Relaxed point defects in InAlCu2O4 (C2/c)

Each is one defect in a periodic cell, named by the atoms that it adds and removes. Nearby atoms may have rearranged, and its site needn't be the most stable one. Unless it was free, the lattice is the bulk crystal's, which may come from another functional.

One Cu vacancy (Al10Cu19In10O40, charge -1), loosely relaxed in r2SCAN:
79
Lattice="-7.4991 -3.1065 4.9934 2.8529 -3.1065 10.1236 -5.9504 9.3196 -0.0456" pbc="T T T"
O -5.104 6.834 0.569
In -6.32 8.505 1.215
Cu -3.361 3.892 1.329
O -1.593 0.947 1.667
O -7.554 6.845 1.86
O -5.883 5.567 3.074
O -5.895 2.172 3.329
O 0.062 -0.938 3.363
Cu -4.121 5.394 3.576
Cu -4.134 -0.777 3.662
Al -7.101 0.723 3.742
In -7.122 3.922 3.729
In -1.172 0.808 3.777
Cu -10.113 5.382 3.784
Al -7.096 6.93 3.771
Cu -4.141 2.326 3.874
O -8.326 2.156 4.147
O -2.377 -0.93 4.18
O -8.366 5.547 4.341
O -2.383 2.479 4.42
O -6.644 0.639 5.622
O -6.695 6.823 5.585
O -6.669 -2.158 5.812
O -6.671 4.036 5.834
O -0.691 0.98 5.88
Cu -10.849 3.902 6.123
Cu -4.875 0.777 6.158
Al -7.854 5.523 6.235
In -1.815 -0.85 6.304
Al -7.873 -0.72 6.251
In -7.89 2.297 6.251
Al -1.926 2.389 6.298
Cu -4.913 -2.305 6.376
Cu -4.933 3.814 6.389
O -3.11 0.909 6.691
O -9.092 4.063 6.661
O -9.107 0.629 6.893
O -3.178 3.705 6.942
O -3.165 -2.461 6.956
O -7.434 -0.634 8.133
O -7.433 5.582 8.134
O -1.487 2.463 8.178
O -1.491 -0.943 8.439
O -7.445 2.156 8.356
Cu -5.686 -0.815 8.703
Cu -5.709 5.365 8.749
Al -2.713 -2.392 8.819
Al -8.66 0.728 8.777
In -2.729 0.802 8.804
Al -2.71 3.821 8.817
In -8.659 3.925 8.771
Cu -5.676 -3.87 8.859
Cu -5.693 2.326 8.9
Cu 0.239 -0.746 9.032
O -9.882 2.157 9.147
O -3.929 -0.951 9.238
O -3.941 5.241 9.243
O -3.937 -3.735 9.453
O -3.938 2.467 9.459
O -2.257 -2.485 10.701
O -8.232 0.668 10.658
O -2.268 0.942 10.915
O -8.2 4.045 10.859
Cu -0.498 -2.33 11.249
Cu -6.471 0.811 11.215
Al -3.509 -3.857 11.347
In -3.466 -0.82 11.338
In -9.533 2.329 11.272
Al -3.487 2.383 11.336
Cu -6.436 -2.223 11.417
Cu -6.451 3.894 11.404
O -4.701 0.938 11.736
O -10.624 4.068 11.713
O -4.703 -2.457 11.994
O -3.03 -3.718 13.235
O -9.021 2.141 13.391
Cu -7.233 -0.808 13.734
In -4.319 -5.4 13.813
O -5.489 -3.717 14.519

One Al vacancy (Al9Cu20In10O40, charge -3), loosely relaxed in r2SCAN:
79
Lattice="-7.4991 -3.1065 4.9934 2.8529 -3.1065 10.1236 -5.9504 9.3196 -0.0456" pbc="T T T"
O -5.116 6.808 0.579
In -6.327 8.511 1.23
Cu -3.455 3.99 1.456
O -1.756 0.65 1.735
O -7.561 6.808 1.863
O -5.88 5.568 3.09
O -5.871 2.214 3.176
O 0.053 -0.978 3.408
Cu -4.099 -0.768 3.606
Al -7.092 0.742 3.666
In -1.137 0.898 3.678
In -7.082 3.894 3.748
Cu -4.137 5.436 3.701
Al -7.11 6.93 3.734
Cu -4.148 2.36 3.834
Cu -10.095 5.417 3.854
O -8.323 2.2 4.089
O -2.363 -0.962 4.206
O -8.319 5.561 4.373
O -2.43 2.497 4.488
O -6.474 0.84 5.377
O -6.631 6.805 5.612
O -6.518 -2.433 5.816
O -0.73 0.95 5.877
O -6.677 3.998 5.851
Cu -4.823 0.886 6.048
Cu -10.842 3.866 6.113
In -7.894 2.055 6.246
Al -7.856 5.434 6.249
Cu -4.885 7.002 6.186
Cu -4.818 -2.509 6.32
In -1.902 -0.815 6.263
Al -1.938 2.397 6.306
Cu -4.93 3.858 6.404
O -9.076 4.002 6.636
O -3.121 0.944 6.724
O -3.093 -2.513 6.924
O -3.18 3.736 6.978
O -9.304 0.84 7.12
O -7.423 5.544 8.131
O -1.485 2.484 8.19
O -1.494 -0.957 8.381
O -7.449 2.184 8.401
O -7.446 -0.543 8.457
In -8.684 3.882 8.743
Cu -5.678 5.375 8.703
Al -2.695 -2.405 8.784
Cu -5.704 -0.752 8.787
Cu 0.288 -0.751 8.79
Al -8.685 0.739 8.833
In -2.697 0.818 8.797
Al -2.717 3.847 8.837
Cu -5.693 -3.942 8.898
Cu -5.703 2.331 8.926
O -3.912 -0.952 9.151
O -3.926 5.255 9.22
O -9.907 2.213 9.321
O -3.938 -3.761 9.417
O -3.945 2.47 9.458
O -2.288 -2.477 10.63
O -8.253 0.683 10.752
O -2.301 0.951 10.889
O -8.213 4.07 10.858
Cu -6.483 0.818 11.25
Al -3.486 -3.828 11.315
Cu -0.578 -2.49 11.276
In -3.516 -0.799 11.257
Al -3.499 2.379 11.335
Cu -6.463 -2.308 11.37
In -9.446 2.342 11.378
Cu -6.458 3.924 11.413
O -4.714 0.956 11.744
O -10.638 4.078 11.736
O -4.69 -2.442 11.874
O -2.988 -3.715 13.143
O -9.002 2.176 13.439
Cu -7.218 -0.759 13.696
In -4.29 -5.29 13.993
O -5.485 -3.633 14.189

One In vacancy (Al10Cu20In9O40, charge -3), loosely relaxed in r2SCAN:
79
Lattice="-7.4991 -3.1065 4.9934 2.8529 -3.1065 10.1236 -5.9504 9.3196 -0.0456" pbc="T T T"
O -5.117 6.833 0.581
In -6.327 8.511 1.211
Cu -3.36 3.87 1.359
O -1.595 0.914 1.656
O -7.558 6.851 1.858
O -5.917 5.553 3.129
O -5.879 2.142 3.332
O 0.06 -0.952 3.369
Cu -4.131 -0.789 3.607
Cu -4.162 5.39 3.678
Al -7.111 6.924 3.742
Al -7.133 0.742 3.8
In -1.16 0.834 3.757
Cu -10.099 5.448 3.817
Cu -4.132 2.307 3.873
In -7.197 3.806 3.946
O -8.356 2.091 3.965
O -2.38 -0.92 4.167
O -2.384 2.467 4.444
O -8.351 5.635 4.364
O -6.603 0.522 5.542
O -6.669 6.934 5.609
O -6.673 -2.19 5.832
O -0.726 0.945 5.889
O -6.607 4.25 5.878
Cu -10.856 3.966 6.105
Al -7.886 -0.588 6.239
Cu -4.926 0.789 6.158
Cu -4.901 7.012 6.154
In -1.963 -0.779 6.288
Al -1.943 2.395 6.299
Al -7.883 5.51 6.252
Cu -4.923 -2.304 6.386
Cu -4.904 3.993 6.392
O -9.154 4.241 6.616
O -3.167 0.969 6.733
O -9.167 0.525 6.939
O -3.152 3.754 6.948
O -3.166 -2.397 6.954
O -7.411 -0.661 8.13
O -7.426 5.633 8.139
O -1.507 2.468 8.189
O -1.509 -0.919 8.412
O -7.414 2.097 8.511
In -8.585 3.803 8.562
Cu -5.672 -0.797 8.697
Al -8.639 0.754 8.681
Cu -5.675 5.445 8.683
Al -2.712 -2.398 8.822
In -2.724 0.811 8.848
Al -2.714 3.826 8.82
Cu -5.666 -3.93 8.876
Cu 0.247 -0.785 8.945
Cu -5.693 2.271 8.975
O -9.897 2.144 9.172
O -3.919 5.26 9.224
O -3.928 -0.95 9.264
O -3.906 -3.779 9.417
O -3.933 2.469 9.492
O -2.259 -2.462 10.688
O -8.213 0.599 10.682
O -8.2 4.05 10.8
O -2.277 0.936 10.946
Cu -0.499 -2.318 11.242
Cu -6.456 0.775 11.247
In -9.39 2.305 11.24
Al -3.469 -3.857 11.282
Cu -6.459 -2.335 11.417
In -3.517 -0.813 11.392
Al -3.492 2.356 11.396
Cu -6.457 3.895 11.38
O -10.635 4.023 11.687
O -4.707 0.943 11.823
O -4.693 -2.529 11.93
O -3.023 -3.764 13.16
O -8.995 2.158 13.383
Cu -7.24 -0.838 13.689
In -4.246 -5.389 13.852
O -5.501 -3.777 14.473

One interstitial O atom (Al10Cu20In10O41, charge -2), loosely relaxed in r2SCAN:
81
Lattice="-7.4991 -3.1065 4.9934 2.8529 -3.1065 10.1236 -5.9504 9.3196 -0.0456" pbc="T T T"
O -5.179 6.858 0.558
In -6.312 8.503 1.225
Cu -3.423 3.724 1.425
O -1.559 0.901 1.685
O -7.565 6.848 1.877
O -5.863 5.597 3.093
O -5.81 2.126 3.276
O 0.072 -0.957 3.386
Cu -4.1 -0.789 3.629
Cu -4.087 5.462 3.603
Al -7.058 0.734 3.734
Cu -4.037 2.305 3.698
Al -7.102 6.929 3.743
In -1.122 0.803 3.79
In -6.997 3.905 3.772
Cu -10.07 5.386 3.81
O -8.198 2.177 3.912
O -2.359 -0.948 4.196
O -2.351 2.455 4.443
O -8.31 5.577 4.38
O -10.301 2.264 5.469
O -6.712 0.698 5.628
O -6.647 6.853 5.619
O -6.646 -2.148 5.841
O -0.733 0.94 5.901
O -6.747 4.001 5.883
In -8.322 2.284 6.106
Cu -4.973 0.899 6.239
Cu -10.909 4.031 6.193
Cu -4.894 7.028 6.169
In -1.952 -0.792 6.304
Al -7.848 -0.716 6.278
Al -1.961 2.386 6.298
Al -7.875 5.509 6.271
Cu -4.905 -2.435 6.416
Cu -4.996 3.832 6.438
O -3.18 0.953 6.73
O -9.127 4.25 6.778
O -3.207 3.76 6.924
O -3.126 -2.427 6.96
O -9.12 0.438 7
O -1.508 2.506 8.118
O -7.36 -0.676 8.168
O -7.377 5.638 8.155
O -7.459 2.135 8.257
O -1.453 -0.924 8.409
Cu -5.614 -0.815 8.672
Cu -5.637 5.483 8.681
Cu -5.622 -3.958 8.814
Al -2.67 -2.373 8.836
Al -8.619 0.704 8.768
Cu -5.683 2.264 8.762
Al -2.718 3.828 8.81
In -8.554 3.915 8.771
In -2.623 0.839 8.857
Cu 0.301 -0.774 8.956
O -3.875 -0.938 9.213
O -9.841 2.167 9.17
O -3.903 5.288 9.218
O -3.958 2.463 9.432
O -3.889 -3.746 9.455
O -2.246 -2.458 10.708
O -8.216 0.643 10.652
O -8.204 4.045 10.889
O -2.356 0.896 10.958
Al -3.461 -3.825 11.318
Cu -0.504 -2.201 11.32
In -3.569 -0.813 11.335
Cu -6.503 0.775 11.349
In -9.46 2.292 11.271
Al -3.505 2.381 11.328
Cu -6.48 -2.295 11.495
Cu -6.466 3.884 11.469
O -10.633 4.054 11.701
O -4.726 0.986 11.792
O -4.691 -2.524 11.952
O -3.003 -3.744 13.213
O -8.987 2.159 13.38
Cu -7.179 -0.748 13.609
In -4.226 -5.394 13.858
O -5.443 -3.739 14.505

One interstitial Cu atom (Al10Cu21In10O40, charge +1), loosely relaxed in r2SCAN:
81
Lattice="-7.4991 -3.1065 4.9934 2.8529 -3.1065 10.1236 -5.9504 9.3196 -0.0456" pbc="T T T"
Cu -3.568 5.342 0.203
O -5.095 6.863 0.583
In -6.382 8.527 1.208
Cu -3.441 3.524 1.575
O -1.616 0.955 1.672
O -7.565 6.843 1.857
O -5.867 5.592 3.079
O -5.88 2.148 3.301
O 0.059 -0.948 3.354
Cu -4.131 -0.792 3.649
Cu -4.106 5.45 3.626
Al -7.108 0.714 3.733
Al -7.11 6.937 3.737
In -1.16 0.809 3.779
Cu -4.127 2.282 3.842
In -7.044 3.924 3.753
Cu -10.078 5.408 3.803
O -8.306 2.18 4.071
O -2.374 -0.947 4.184
O -2.386 2.476 4.419
O -8.323 5.569 4.368
O -6.69 0.663 5.611
O -6.65 6.844 5.605
O -6.675 -2.159 5.843
O -0.724 0.946 5.888
O -6.696 4.029 5.863
Cu -4.937 0.842 6.166
In -8.004 2.296 6.214
Cu -4.902 7.008 6.168
In -1.932 -0.815 6.289
Al -7.877 -0.717 6.254
Al -1.953 2.384 6.275
Cu -10.91 4.247 6.315
Al -7.873 5.503 6.253
Cu -4.921 -2.329 6.389
Cu -4.945 3.859 6.415
O -3.168 0.953 6.683
O -9.104 4.11 6.703
O -3.161 -2.461 6.939
O -9.121 0.59 6.922
O -3.172 3.733 6.936
O -7.427 -0.643 8.135
O -7.417 5.609 8.129
O -1.477 2.472 8.165
O -7.435 2.152 8.323
O -1.514 -0.919 8.41
Cu -5.689 -0.816 8.691
Cu -5.671 5.439 8.678
Al -2.707 -2.391 8.819
Al -8.64 0.723 8.775
In -2.794 0.789 8.776
In -8.594 3.921 8.796
Al -2.726 3.855 8.794
Cu -5.67 -3.932 8.862
Cu -5.675 2.324 8.851
Cu 0.239 -0.755 8.968
O -3.945 -0.966 9.23
O -9.856 2.168 9.17
O -3.924 5.268 9.228
O -3.926 -3.755 9.453
O -3.921 2.484 9.465
O -2.269 -2.468 10.696
O -8.208 0.635 10.65
O -2.27 0.929 10.933
O -8.214 4.05 10.899
Cu -6.457 0.802 11.212
Al -3.483 -3.837 11.333
Cu -0.525 -2.287 11.269
In -3.54 -0.837 11.333
In -9.451 2.298 11.28
Cu -6.463 -2.355 11.386
Al -3.523 2.39 11.352
Cu -6.468 3.891 11.443
O -10.65 4.049 11.705
O -4.699 0.947 11.753
O -4.722 -2.503 11.974
O -3.032 -3.737 13.218
Cu -7.093 -0.738 13.35
O -8.989 2.154 13.394
In -4.255 -5.396 13.856
O -5.494 -3.735 14.501

One interstitial Al atom (Al11Cu20In10O40, charge +3), loosely relaxed in r2SCAN:
81
Lattice="-7.4991 -3.1065 4.9934 2.8529 -3.1065 10.1236 -5.9504 9.3196 -0.0456" pbc="T T T"
O -5.165 6.87 0.575
In -6.434 8.532 1.195
Cu -3.48 3.766 1.401
O -1.663 1.018 1.656
O -7.593 6.832 1.865
O -5.896 5.57 3.107
O 0.024 -0.933 3.34
O -5.969 2.161 3.341
Cu -4.15 -0.814 3.635
Al -7.14 0.714 3.731
Cu -4.152 5.426 3.695
Al -7.126 6.935 3.726
In -1.192 0.821 3.759
Cu -4.184 2.315 3.81
In -7.133 3.908 3.767
Cu -10.11 5.425 3.829
O -2.401 -0.951 4.187
O -8.435 2.159 4.241
O -2.432 2.5 4.37
O -8.356 5.558 4.388
O -6.652 0.614 5.589
O -6.649 6.833 5.594
O -6.707 -2.154 5.836
Al -9.154 2.276 5.843
O -6.637 4.085 5.846
Cu -4.774 0.313 5.896
O -0.749 0.963 5.861
Cu -10.947 4.007 6.13
Cu -4.889 6.998 6.127
Al -7.908 -0.696 6.227
Cu -4.8 4.354 6.222
Al -7.89 5.49 6.231
In -1.897 -0.833 6.294
Al -1.987 2.391 6.254
Cu -4.944 -2.334 6.352
O -9.123 3.899 6.568
O -3.182 0.91 6.668
O -9.139 0.791 6.812
In -6.032 2.258 6.807
O -3.192 -2.512 6.908
O -3.173 3.791 6.906
O -7.492 -0.57 8.077
O -1.566 2.469 8.141
O -7.482 5.547 8.088
O -1.528 -0.962 8.401
O -7.422 2.172 8.424
Cu -5.735 -0.775 8.633
In -8.686 3.908 8.735
Cu -5.73 5.427 8.665
Cu -5.714 -3.911 8.85
Al -2.761 -2.392 8.799
Al -8.675 0.751 8.764
In -2.753 0.79 8.806
Al -2.747 3.847 8.815
Cu 0.224 -0.789 8.948
O -3.993 -0.949 9.188
O -9.877 2.17 9.171
O -3.981 5.269 9.206
Cu -5.775 2.327 9.316
O -3.968 -3.759 9.427
O -3.955 2.465 9.499
O -8.223 0.616 10.634
O -2.313 -2.458 10.681
O -8.208 4.078 10.849
O -2.336 0.912 10.933
Cu -0.567 -2.247 11.249
Al -3.506 -3.827 11.321
In -3.583 -0.83 11.312
Cu -6.498 0.747 11.263
In -9.355 2.319 11.304
Cu -6.509 -2.31 11.421
Al -3.493 2.382 11.372
Cu -6.476 3.9 11.418
O -10.647 4.043 11.684
O -4.753 0.933 11.791
O -4.77 -2.48 12
O -3.051 -3.739 13.21
O -9.009 2.162 13.42
Cu -7.292 -0.803 13.586
In -4.297 -5.401 13.844
O -5.517 -3.71 14.5

One interstitial Al atom (Al11Cu20In10O40, charge +1), loosely relaxed in r2SCAN:
81
Lattice="-7.4991 -3.1065 4.9934 2.8529 -3.1065 10.1236 -5.9504 9.3196 -0.0456" pbc="T T T"
O -5.158 6.863 0.574
In -6.377 8.534 1.206
Cu -3.397 3.992 1.258
O -1.66 0.991 1.641
O -7.61 6.854 1.845
O -5.951 5.558 3.094
O -5.98 2.168 3.323
O 0.002 -0.945 3.358
Cu -4.167 -0.831 3.608
In -1.219 0.826 3.748
In -7.222 3.887 3.742
Cu -4.209 5.4 3.676
Al -7.16 6.919 3.716
Al -7.204 0.765 3.768
Cu -10.155 5.425 3.843
Cu -4.221 2.335 3.88
O -2.416 -0.961 4.171
O -8.427 2.178 4.348
O -2.443 2.494 4.381
O -8.398 5.579 4.368
O -6.805 0.763 5.643
O -6.68 6.78 5.594
O -6.712 -2.104 5.829
Cu -4.87 0.136 5.762
O -0.735 0.955 5.844
O -6.803 3.908 5.834
Cu -4.884 4.479 5.993
Cu -10.883 3.782 6.062
Cu -4.925 7 6.125
Al -7.959 -0.646 6.229
Al -8.042 2.283 6.215
Al -7.952 5.404 6.23
Cu -4.955 -2.325 6.343
In -1.912 -0.861 6.281
Al -1.939 2.39 6.253
O -3.146 0.87 6.648
O -9.114 3.838 6.575
O -9.128 0.815 6.787
O -3.212 -2.538 6.911
O -3.18 3.787 6.894
In -5.167 2.226 7.052
O -7.515 -0.589 8.088
O -7.506 5.53 8.096
O -7.562 2.209 8.183
O -1.542 2.482 8.151
O -1.546 -0.985 8.394
Cu -5.746 -0.773 8.648
Al -8.723 0.767 8.697
In -8.779 3.902 8.71
Cu -5.757 5.365 8.681
Al -2.769 -2.407 8.796
In -2.749 0.796 8.8
Al -2.754 3.847 8.821
Cu -5.752 -3.886 8.902
Cu 0.201 -0.792 8.944
O -3.986 -0.954 9.205
O -9.951 2.16 9.203
O -3.993 5.268 9.222
O -3.999 -3.742 9.449
Cu -5.978 2.463 9.401
O -3.992 2.477 9.497
O -8.225 0.647 10.587
O -2.312 -2.48 10.68
O -8.248 4.069 10.845
O -2.32 0.942 10.913
Cu -0.553 -2.305 11.217
Cu -6.498 0.761 11.203
Al -3.53 -3.814 11.333
In -3.523 -0.812 11.325
In -9.405 2.312 11.3
Al -3.521 2.382 11.344
Cu -6.498 -2.285 11.412
Cu -6.5 3.938 11.401
O -10.68 4.067 11.685
O -4.757 0.932 11.755
O -4.766 -2.451 12.005
O -3.077 -3.727 13.225
O -9.048 2.185 13.418
In -4.341 -5.383 13.844
Cu -7.314 -0.787 13.826
O -5.543 -3.725 14.479

One interstitial In atom (Al10Cu20In11O40, charge +3), loosely relaxed in r2SCAN:
81
Lattice="-7.4991 -3.1065 4.9934 2.8529 -3.1065 10.1236 -5.9504 9.3196 -0.0456" pbc="T T T"
O -5.036 6.876 0.593
In -6.402 8.53 1.192
O -1.65 0.989 1.655
Cu -3.515 2.974 1.735
O -7.558 6.843 1.851
O -5.854 5.587 3.069
O 0.06 -0.93 3.329
O -5.923 2.166 3.338
Cu -4.13 -0.784 3.638
Cu -4.112 5.43 3.635
Al -7.116 0.697 3.718
In -7.114 3.944 3.718
Al -7.1 6.96 3.727
In -1.158 0.823 3.77
Cu -10.067 5.477 3.808
Cu -4.183 2.274 3.953
O -2.372 -0.929 4.172
O -8.333 2.175 4.202
O -2.401 2.493 4.398
O -8.318 5.593 4.368
O -6.621 0.587 5.581
O -6.636 6.873 5.593
O -6.686 -2.167 5.841
In -10.611 2.111 5.807
O -6.59 4.119 5.813
O -0.705 0.966 5.872
Cu -4.866 0.734 6.127
Al -7.888 -0.718 6.22
Al -7.842 5.524 6.236
Cu -4.891 7.005 6.163
In -1.914 -0.803 6.28
In -7.532 2.318 6.328
Al -1.926 2.391 6.275
Cu -10.878 4.5 6.276
Cu -4.929 -2.285 6.387
Cu -4.849 3.957 6.378
O -9.046 4.017 6.638
O -3.137 0.955 6.686
O -9.119 0.742 6.84
O -3.17 -2.475 6.919
O -3.116 3.738 6.945
O -7.466 -0.595 8.087
O -7.422 5.596 8.108
O -1.444 2.46 8.178
O -1.513 -0.931 8.406
O -7.395 2.171 8.413
Cu -5.711 -0.764 8.672
Cu -5.671 5.416 8.678
Cu -5.677 -3.903 8.831
Al -2.723 -2.384 8.798
Al -8.649 0.747 8.778
In -2.769 0.799 8.782
In -8.631 3.934 8.78
Al -2.679 3.852 8.807
Cu 0.239 -0.796 8.953
Cu -5.649 2.356 8.981
O -3.957 -0.946 9.222
O -9.864 2.172 9.158
O -3.913 5.262 9.221
O -3.944 -3.745 9.432
O -3.872 2.494 9.491
O -8.188 0.631 10.643
O -2.281 -2.489 10.675
O -2.168 0.955 10.927
O -8.207 4.058 10.876
Cu -0.525 -2.436 11.22
Cu -6.425 0.767 11.176
Al -3.496 -3.846 11.326
In -3.515 -0.841 11.323
In -9.4 2.303 11.288
Cu -6.461 -2.307 11.397
Al -3.498 2.404 11.352
Cu -6.457 3.906 11.411
O -4.665 0.932 11.723
O -10.642 4.041 11.693
O -4.731 -2.479 11.984
O -3.033 -3.737 13.201
O -8.96 2.163 13.407
Cu -7.134 -0.794 13.495
In -4.249 -5.402 13.848
O -5.505 -3.732 14.492

One interstitial In atom (Al10Cu20In11O40, charge +1), loosely relaxed in r2SCAN:
81
Lattice="-7.4991 -3.1065 4.9934 2.8529 -3.1065 10.1236 -5.9504 9.3196 -0.0456" pbc="T T T"
O -5.11 6.886 0.592
In -6.393 8.523 1.202
O -1.61 0.944 1.676
Cu -3.483 3.268 1.71
O -7.567 6.842 1.871
O -5.855 5.586 3.078
O -5.844 2.14 3.295
O 0.072 -0.95 3.357
Cu -4.095 5.434 3.63
Cu -4.111 -0.791 3.656
Al -7.085 0.709 3.726
In -7.036 3.92 3.749
Al -7.097 6.934 3.741
In -1.141 0.804 3.786
Cu -10.064 5.414 3.815
Cu -4.117 2.245 3.885
O -8.247 2.174 4.039
O -2.357 -0.946 4.194
O -2.373 2.462 4.43
O -8.308 5.574 4.378
In -10.754 2.296 5.406
O -6.655 0.639 5.608
O -6.629 6.85 5.608
O -6.66 -2.16 5.851
O -0.7 0.945 5.89
O -6.659 4.047 5.86
Cu -4.904 0.794 6.152
In -7.893 2.295 6.24
Cu -4.883 7.004 6.176
In -1.898 -0.809 6.302
Al -7.865 -0.725 6.261
Al -1.944 2.383 6.284
Al -7.852 5.512 6.261
Cu -4.903 -2.255 6.4
Cu -4.912 3.898 6.401
Cu -10.955 4.561 6.471
O -3.15 0.941 6.682
O -9.071 4.148 6.724
O -3.146 -2.44 6.941
O -9.086 0.559 6.942
O -3.158 3.743 6.932
O -7.396 5.63 8.14
O -7.403 -0.664 8.151
O -1.483 2.463 8.151
O -7.413 2.146 8.348
O -1.49 -0.919 8.42
Cu -5.671 -0.834 8.703
Cu -5.649 5.464 8.671
Al -2.688 -2.384 8.823
Al -8.626 0.712 8.776
In -2.779 0.794 8.782
In -8.586 3.927 8.786
Al -2.718 3.855 8.794
Cu -5.668 -3.911 8.886
Cu -5.667 2.327 8.887
Cu 0.27 -0.796 8.961
O -3.926 -0.971 9.227
O -9.842 2.162 9.169
O -3.908 5.282 9.216
O -3.918 -3.749 9.455
O -3.917 2.494 9.467
O -2.256 -2.477 10.698
O -8.197 0.63 10.651
O -2.29 0.912 10.924
O -8.203 4.048 10.89
Cu -6.447 0.819 11.195
Al -3.466 -3.842 11.331
Cu -0.513 -2.329 11.269
In -3.54 -0.836 11.332
In -9.433 2.295 11.278
Al -3.524 2.391 11.349
Cu -6.438 -2.38 11.363
Cu -6.464 3.888 11.447
O -10.631 4.047 11.705
O -4.703 0.953 11.756
O -4.703 -2.515 11.965
O -3.01 -3.744 13.215
Cu -7.028 -0.723 13.163
O -8.969 2.151 13.396
In -4.228 -5.398 13.861
O -5.471 -3.741 14.503

Cu in place of one Al atom (Al9Cu21In10O40, charge -2), loosely relaxed in r2SCAN:
80
Lattice="-7.4991 -3.1065 4.9934 2.8529 -3.1065 10.1236 -5.9504 9.3196 -0.0456" pbc="T T T"
O -5.115 6.812 0.571
In -6.326 8.499 1.223
Cu -3.458 4.012 1.448
O -1.714 0.729 1.725
O -7.563 6.818 1.863
O -5.882 5.576 3.087
O -5.88 2.206 3.202
O 0.048 -0.969 3.402
Cu -4.111 -0.781 3.619
Al -7.085 0.747 3.679
In -1.184 0.839 3.746
In -7.089 3.908 3.737
Cu -4.137 5.438 3.687
Al -7.109 6.928 3.737
Cu -4.149 2.357 3.837
Cu -10.087 5.414 3.849
O -8.322 2.19 4.099
O -2.375 -0.973 4.222
O -8.319 5.57 4.379
O -2.421 2.493 4.471
O -6.505 0.833 5.433
O -6.635 6.822 5.615
O -6.55 -2.367 5.802
O -6.668 4.032 5.847
O -0.723 0.95 5.884
Cu -4.822 0.91 6.059
Cu -10.849 3.895 6.118
In -7.89 2.194 6.245
Cu -4.886 7 6.177
Cu -4.835 -2.496 6.327
In -1.902 -0.818 6.295
Cu -7.888 -0.698 6.258
Al -1.932 2.393 6.307
Al -7.856 5.463 6.254
Cu -4.916 3.874 6.391
O -3.115 0.945 6.722
O -9.081 4.039 6.651
O -3.104 -2.499 6.938
O -3.165 3.735 6.963
O -9.274 0.834 7.067
O -7.42 5.559 8.138
O -1.48 2.479 8.185
O -7.471 -0.587 8.331
O -1.485 -0.952 8.408
O -7.45 2.177 8.394
Cu -5.714 -0.778 8.75
Cu -5.672 5.39 8.7
Al -2.699 -2.398 8.799
Al -8.689 0.742 8.82
In -2.702 0.815 8.804
Al -2.712 3.834 8.827
In -8.674 3.9 8.761
Cu -5.695 -3.926 8.899
Cu 0.296 -0.774 8.857
Cu -5.701 2.329 8.915
O -3.925 -0.95 9.169
O -3.916 5.254 9.213
O -9.898 2.203 9.287
O -3.941 -3.752 9.431
O -3.945 2.473 9.451
O -2.29 -2.474 10.652
O -8.234 0.657 10.708
O -2.309 0.952 10.897
O -8.216 4.069 10.869
Cu -6.474 0.807 11.226
Al -3.488 -3.825 11.318
Cu -0.565 -2.48 11.283
In -3.521 -0.801 11.273
In -9.432 2.322 11.343
Al -3.501 2.382 11.331
Cu -6.462 -2.311 11.387
Cu -6.459 3.933 11.415
O -4.718 0.958 11.743
O -10.638 4.07 11.719
O -4.702 -2.457 11.914
O -3.001 -3.717 13.159
O -8.986 2.154 13.413
Cu -7.218 -0.765 13.704
In -4.247 -5.357 13.91
O -5.456 -3.681 14.305

Cu in place of one In atom (Al10Cu21In9O40, charge -2), loosely relaxed in r2SCAN:
80
Lattice="-7.4991 -3.1065 4.9934 2.8529 -3.1065 10.1236 -5.9504 9.3196 -0.0456" pbc="T T T"
O -5.137 6.845 0.598
In -6.364 8.515 1.222
Cu -3.403 3.822 1.403
O -1.604 0.944 1.683
O -7.568 6.846 1.878
O -5.898 5.572 3.129
O -5.876 2.139 3.33
O 0.058 -0.948 3.375
Cu -4.129 -0.785 3.628
Cu -4.139 5.422 3.674
Al -7.105 0.729 3.809
In -1.15 0.827 3.787
Cu -10.088 5.43 3.826
Al -7.114 6.931 3.754
Cu -4.122 2.303 3.861
In -7.108 3.847 3.906
O -8.333 2.118 4.055
O -2.379 -0.924 4.184
O -2.377 2.477 4.443
O -8.339 5.612 4.384
O -6.619 0.543 5.573
O -6.668 6.917 5.622
O -6.678 -2.192 5.857
O -0.731 0.945 5.909
O -6.635 4.196 5.895
Cu -8.966 2.322 6.023
Cu -4.936 0.809 6.186
Cu -10.897 4.003 6.157
Cu -4.907 7.021 6.176
In -1.975 -0.787 6.3
Al -7.853 -0.638 6.254
Al -1.946 2.394 6.314
Al -7.864 5.508 6.264
Cu -4.925 -2.334 6.406
Cu -4.927 3.945 6.423
O -3.17 0.969 6.741
O -9.148 4.199 6.66
O -9.143 0.557 6.927
O -3.163 -2.431 6.962
O -3.165 3.745 6.964
O -7.421 -0.65 8.142
O -1.501 2.471 8.202
O -7.424 5.627 8.151
O -1.509 -0.928 8.421
O -7.423 2.109 8.479
Cu -5.672 -0.779 8.692
Al -8.624 0.751 8.737
In -8.556 3.847 8.673
Cu -5.67 5.447 8.681
Al -2.714 -2.397 8.836
Al -2.72 3.825 8.838
Cu -5.665 -3.936 8.874
In -2.721 0.811 8.854
Cu -5.693 2.266 8.949
Cu 0.252 -0.799 8.951
O -9.881 2.156 9.187
O -3.923 5.266 9.234
O -3.931 -0.953 9.26
O -3.911 -3.778 9.443
O -3.94 2.465 9.499
O -2.269 -2.462 10.708
O -8.216 0.611 10.695
O -8.211 4.048 10.857
O -2.298 0.927 10.96
Al -3.477 -3.849 11.317
Cu -0.515 -2.286 11.278
Cu -6.466 0.791 11.279
In -9.422 2.297 11.274
In -3.539 -0.817 11.384
Al -3.5 2.366 11.393
Cu -6.469 3.884 11.43
Cu -6.473 -2.339 11.451
O -10.645 4.035 11.71
O -4.713 0.946 11.84
O -4.709 -2.514 11.976
O -3.025 -3.759 13.191
O -8.993 2.154 13.407
Cu -7.23 -0.819 13.699
In -4.244 -5.393 13.874
O -5.499 -3.767 14.496
